Relaxed structures: Pnma CaTiO3(100) on Pnma Ca2Si(011)

2 cells of CaTiO3(100) on 1 of Ca2Si(011), with [010] along [100]; the film is strained by −0.4% and −4.9% in the plane and +2.2% along its normal. The learned potential PET-MAD placed the film on the substrate, for up to three pairs of terminations. DFT then relaxed up to 6 Å on each side of the interface, with the rest of the substrate held and the rest of the film rigid, and the same atoms of each slab alone.

The interface (76 Ca, 84 O, 24 Si and 28 Ti atoms), relaxed in r2SCAN+rVV10:
212
Lattice="7.5898 0 0 0 10.2027 0 0 0 57.6" pbc="T T F"
Ca 3.218 3.831 6.585
Ca 0.566 8.937 6.593
Ca 6.279 1.594 7.283
Ca 5.104 6.696 7.283
Si 1.706 1.427 7.533
Si 2.087 6.526 7.531
Ca 0.838 4.049 8.706
Si 5.488 4.102 8.661
Ca 2.957 9.148 8.702
Si 5.892 9.206 8.662
Ca 3.777 2.068 9.928
Ca 0.018 7.175 9.931
Ca 0.188 0.818 10.405
Ca 3.606 5.918 10.404
Ca 6.418 3.941 11.535
Ca 4.967 9.042 11.535
Si 1.874 3.711 11.658
Si 1.921 8.812 11.658
Si 5.669 1.395 12.896
Si 5.716 6.496 12.896
Ca 2.623 1.166 13.018
Ca 1.172 6.267 13.018
Ca 3.94 4.253 14.095
Ca 7.444 9.355 14.095
Ca 0.145 3.12 14.701
Ca 3.65 8.221 14.701
Ca 4.967 1.106 15.777
Ca 6.418 6.207 15.777
Si 1.921 0.877 15.899
Si 1.874 5.978 15.899
Si 5.669 3.662 17.137
Si 5.716 8.763 17.137
Ca 2.623 3.432 17.26
Ca 1.172 8.534 17.26
Ca 7.444 1.419 18.336
Ca 3.94 6.52 18.336
Ca 3.65 0.285 18.942
Ca 0.145 5.386 18.942
Ca 4.967 3.373 20.018
Ca 6.418 8.474 20.018
Si 1.921 3.143 20.141
Si 1.874 8.245 20.141
Si 5.716 0.827 21.378
Si 5.669 5.928 21.378
Ca 1.172 0.598 21.501
Ca 2.623 5.699 21.501
Ca 7.444 3.685 22.577
Ca 3.94 8.787 22.577
Ca 3.65 2.552 23.183
Ca 0.145 7.653 23.183
Ca 6.418 0.538 24.259
Ca 4.967 5.639 24.259
Si 1.874 0.309 24.382
Si 1.921 5.41 24.382
Si 5.716 3.094 25.62
Si 5.669 8.195 25.62
Ca 1.19 2.858 25.69
Ca 2.587 7.973 25.716
Ca 7.429 5.952 26.903
Ca 3.979 0.863 26.98
Ca 3.643 4.811 27.341
Ca 0.196 9.934 27.465
Si 1.982 2.571 28.51
Ca 6.691 2.808 28.517
Ca 4.729 7.89 28.481
Si 1.79 7.61 28.602
Si 5.88 5.439 29.725
Si 5.572 0.328 29.751
Ca 1.25 4.933 30.28
Ca 4.145 2.94 30.417
Ca 7.11 8.069 30.629
Ca 2.648 9.705 30.655
O 0.873 9.009 32.264
O 4.16 3.872 32.419
O 0.853 4.011 32.351
O 4.015 9.084 32.41
Ca 6.231 4.912 32.872
O 2.502 1.864 33.045
Ca 6.246 10.138 32.956
O 2.482 6.986 33.111
O 6.301 7.707 33.146
Ti 0.684 2.531 33.416
O 6.311 2.562 33.364
Ti 4.312 7.614 33.396
Ti 4.297 2.438 33.539
Ti 0.724 7.567 33.496
Ca 2.535 4.882 33.755
Ca 2.462 9.996 33.851
O 0.328 0.8 34.482
O 4.691 0.778 34.499
O 0.262 5.934 34.457
O 4.705 5.892 34.468
O 0.958 3.362 35.01
O 4.101 8.429 35.035
O 0.942 8.453 35.044
O 4.052 3.324 35.089
Ca 6.315 2.305 35.814
Ca 6.276 7.382 35.774
O 2.498 5.35 36.042
O 2.507 0.223 36.094
Ti 0.594 5.001 36.185
Ti 4.42 5.003 36.178
Ti 0.578 10.103 36.2
Ti 4.418 10.074 36.213
O 6.3 4.537 36.274
O 6.302 9.617 36.283
Ca 2.492 2.491 36.581
Ca 2.512 7.594 36.569
O 0.278 1.394 37.288
O 4.736 1.38 37.292
O 0.28 6.498 37.273
O 4.723 6.493 37.283
O 0.917 3.94 37.797
O 4.086 3.937 37.814
O 0.917 9.041 37.818
O 4.09 9.034 37.819
Ca 6.3 5.034 38.663
Ca 6.3 10.135 38.663
O 2.503 2.018 38.853
O 2.503 7.12 38.853
Ti 0.606 2.408 38.972
Ti 4.401 2.406 38.973
Ti 0.606 7.509 38.972
Ti 4.401 7.507 38.973
O 6.298 2.795 39.089
O 6.298 7.896 39.089
Ca 2.502 4.881 39.279
Ca 2.502 9.982 39.279
O 0.296 0.88 40.115
O 4.71 0.88 40.115
O 0.296 5.981 40.115
O 4.71 5.981 40.115
O 0.914 3.432 40.609
O 4.088 3.431 40.608
O 0.914 8.534 40.609
O 4.088 8.533 40.608
Ca 6.297 2.329 41.447
Ca 6.297 7.43 41.447
O 2.503 0.243 41.637
O 2.503 5.344 41.637
Ti 0.606 4.957 41.755
Ti 4.402 4.958 41.755
Ti 0.606 10.058 41.755
Ti 4.402 10.059 41.755
O 6.298 4.569 41.871
O 6.298 9.671 41.871
Ca 2.505 2.485 42.063
Ca 2.505 7.586 42.063
O 0.294 1.382 42.898
O 4.71 1.382 42.898
O 0.294 6.484 42.898
O 4.71 6.484 42.898
O 0.916 3.934 43.394
O 4.092 3.931 43.392
O 0.916 9.036 43.394
O 4.092 9.032 43.392
Ca 6.3 5.034 44.23
Ca 6.3 10.135 44.23
O 2.503 2.018 44.42
O 2.503 7.12 44.42
Ti 0.606 2.408 44.538
Ti 4.401 2.406 44.539
Ti 0.606 7.509 44.538
Ti 4.401 7.507 44.539
O 6.298 2.795 44.655
O 6.298 7.896 44.655
Ca 2.502 4.881 44.846
Ca 2.502 9.982 44.846
O 0.296 0.88 45.681
O 4.71 0.88 45.681
O 0.296 5.981 45.681
O 4.71 5.981 45.681
O 0.933 3.427 46.178
O 4.072 3.428 46.177
O 0.933 8.529 46.178
O 4.072 8.529 46.177
Ca 6.298 2.295 46.966
Ca 6.298 7.396 46.966
O 2.503 0.259 47.223
O 2.503 5.36 47.223
Ti 0.613 4.896 47.34
Ti 4.392 4.897 47.341
Ti 0.613 9.998 47.34
Ti 4.392 9.999 47.341
O 6.298 4.582 47.438
O 6.298 9.684 47.438
Ca 2.503 2.498 47.665
Ca 2.503 7.599 47.665
O 0.323 1.437 48.435
O 4.684 1.437 48.435
O 0.323 6.539 48.435
O 4.684 6.538 48.435
O 0.87 3.962 48.942
O 4.135 3.961 48.941
O 0.87 9.063 48.942
O 4.135 9.063 48.941
Ca 6.299 4.921 49.846
Ca 6.299 10.023 49.846
Ti 0.53 2.215 50.079
Ti 4.476 2.215 50.08
Ti 0.53 7.317 50.079
Ti 4.476 7.316 50.08
O 2.504 2.385 50.26
O 2.504 7.487 50.26
O 6.298 2.76 50.398
Ca 2.502 4.9 50.364
O 6.298 7.861 50.398
Ca 2.502 10.002 50.364
O 0.506 0.729 51.019
O 4.5 0.727 51.017
O 0.506 5.831 51.019
O 4.5 5.828 51.017

The strained slab of Pnma CaTiO3(100) alone (28 Ca, 84 O and 28 Ti atoms), relaxed in r2SCAN+rVV10:
140
Lattice="7.5898 0 0 0 10.2027 0 0 0 32" pbc="T T F"
O 0.717 4.061 6.737
O 4.295 4.061 6.737
O 0.717 9.162 6.737
O 4.295 9.162 6.737
O 2.506 2.014 7.349
O 2.506 7.115 7.349
Ca 6.301 4.977 7.388
Ca 6.301 10.078 7.388
O 6.301 2.423 7.507
O 6.301 7.525 7.507
Ti 0.691 2.576 7.671
Ti 4.321 2.575 7.671
Ti 0.691 7.677 7.671
Ti 4.321 7.677 7.671
Ca 2.506 4.963 7.925
Ca 2.506 10.064 7.925
O 0.343 0.829 8.803
O 4.669 0.829 8.803
O 0.343 5.93 8.803
O 4.669 5.93 8.803
O 0.903 3.357 9.315
O 4.108 3.356 9.316
O 0.903 8.458 9.315
O 4.108 8.458 9.316
Ca 6.3 2.286 10.066
Ca 6.3 7.387 10.066
O 2.506 0.21 10.325
O 2.506 5.312 10.325
Ti 0.599 4.999 10.415
Ti 4.413 4.998 10.417
Ti 0.599 10.101 10.415
Ti 4.413 10.1 10.417
O 6.301 4.527 10.521
O 6.301 9.628 10.521
Ca 2.506 2.497 10.794
Ca 2.506 7.599 10.794
O 0.278 1.373 11.561
O 4.734 1.372 11.561
O 0.278 6.474 11.561
O 4.734 6.473 11.561
O 0.919 3.919 12.082
O 4.092 3.918 12.082
O 0.919 9.02 12.082
O 4.092 9.02 12.082
Ca 6.302 5.027 12.904
Ca 6.302 10.128 12.904
O 2.505 2.011 13.094
O 2.505 7.113 13.094
Ti 0.609 2.401 13.213
Ti 4.403 2.399 13.214
Ti 0.609 7.502 13.213
Ti 4.403 7.5 13.214
O 6.301 2.788 13.33
O 6.301 7.889 13.33
Ca 2.505 4.874 13.521
Ca 2.505 9.975 13.521
O 0.298 0.873 14.356
O 4.713 0.873 14.356
O 0.298 5.974 14.356
O 4.713 5.974 14.356
O 4.09 3.424 14.85
O 4.09 8.525 14.85
O 0.917 3.425 14.851
O 0.917 8.527 14.851
Ca 6.3 2.322 15.688
Ca 6.3 7.423 15.688
O 2.506 0.236 15.879
O 2.506 5.337 15.879
Ti 0.609 4.95 15.996
Ti 4.404 4.951 15.996
Ti 0.609 10.051 15.996
Ti 4.404 10.052 15.996
O 6.301 4.562 16.112
O 6.301 9.663 16.112
Ca 2.507 2.478 16.304
Ca 2.507 7.579 16.304
O 0.297 1.375 17.139
O 4.713 1.375 17.14
O 0.297 6.476 17.139
O 4.713 6.476 17.14
O 0.918 3.927 17.635
O 4.094 3.924 17.633
O 0.918 9.028 17.635
O 4.094 9.025 17.633
Ca 6.302 5.027 18.471
Ca 6.302 10.128 18.471
O 2.505 2.011 18.661
O 2.505 7.113 18.661
Ti 0.609 2.401 18.779
Ti 4.403 2.399 18.78
Ti 0.609 7.502 18.779
Ti 4.403 7.5 18.78
O 6.301 2.788 18.897
O 6.301 7.889 18.897
Ca 2.505 4.874 19.087
Ca 2.505 9.975 19.087
O 0.298 0.873 19.923
O 4.713 0.873 19.923
O 0.298 5.974 19.923
O 4.713 5.974 19.923
O 0.935 3.42 20.419
O 4.074 3.421 20.418
O 0.935 8.521 20.419
O 4.074 8.522 20.418
Ca 6.3 2.287 21.208
Ca 6.3 7.389 21.208
O 2.506 0.252 21.464
O 2.506 5.353 21.464
Ti 0.616 4.889 21.581
Ti 4.395 4.89 21.582
Ti 0.616 9.991 21.581
Ti 4.395 9.992 21.582
O 6.301 4.575 21.679
O 6.301 9.677 21.679
Ca 2.506 2.491 21.906
Ca 2.506 7.592 21.906
O 0.325 1.43 22.676
O 4.687 1.429 22.676
O 0.325 6.532 22.676
O 4.687 6.531 22.676
O 0.873 3.955 23.183
O 4.137 3.954 23.182
O 0.873 9.056 23.183
O 4.137 9.056 23.182
Ca 6.301 4.914 24.087
Ca 6.301 10.016 24.087
Ti 0.533 2.208 24.321
Ti 4.478 2.207 24.321
Ti 0.533 7.309 24.321
Ti 4.478 7.309 24.321
O 2.506 2.378 24.502
O 2.506 7.479 24.502
O 6.301 2.753 24.64
Ca 2.505 4.893 24.606
O 6.301 7.854 24.64
Ca 2.505 9.995 24.606
O 0.508 0.722 25.26
O 4.502 0.72 25.258
O 0.508 5.824 25.26
O 4.502 5.821 25.258
